Relaxed point defects in FeCr12Si26 (I4/m)

Each is one defect in a periodic cell, named by the atoms that it adds and removes. Nearby atoms may have rearranged, and its site needn't be the most stable one. Unless it was free, the lattice is the bulk crystal's, which may come from another functional.

One interstitial H atom (Cr12FeHSi26, net moment 2.1 μB), relaxed in r2SCAN with the lattice free:
40
Lattice="-0.0003 -0.0004 7.4557 5.5488 -5.54 -18.6393 5.5302 5.5228 18.6388" pbc="T T T"
Si 5.09 -3.432 -9.974
Si 7.13 -2.908 -8.7
Cr 5.123 -3.423 -7.443
Si 7.235 -2.983 -6.203
Si 5.12 -3.42 -4.923
Si 2.564 -1.706 -4.937
Cr 7.256 -2.973 -3.705
Cr 4.692 -1.284 -3.715
Si 2.563 -1.71 -2.491
Si 6.827 -0.827 -2.512
Si 4.69 -1.286 -1.206
Si 8.952 -0.442 -1.196
Cr 2.582 -1.722 0.013
Cr 6.822 -0.863 0.013
Fe 0.005 -0.003 0.013
Si 4.692 -1.319 1.217
Si 8.952 -0.439 1.223
Si 6.829 -0.862 2.522
Cr 8.958 -0.439 3.74
Cr 2.126 0.419 3.748
Si 4.279 0.83 4.974
Si 2.138 0.421 6.261
Si 6.391 1.273 6.255
Cr 4.271 0.839 7.479
Cr 8.505 1.699 7.466
Si 2.128 0.409 8.668
Si 6.422 1.284 8.672
Si 4.386 0.762 9.946
Si 8.522 1.686 9.98
H 2.974 1.687 10.438
Cr 6.393 1.266 11.196
Cr 3.819 2.947 11.2
Si 8.522 1.686 12.422
Si 5.969 3.394 12.407
Si 3.833 2.969 13.705
Cr 5.965 3.403 14.923
Si 3.841 2.98 16.138
Si 5.964 3.397 17.443
Si 5.533 5.517 21.179
Si 5.528 5.519 23.584
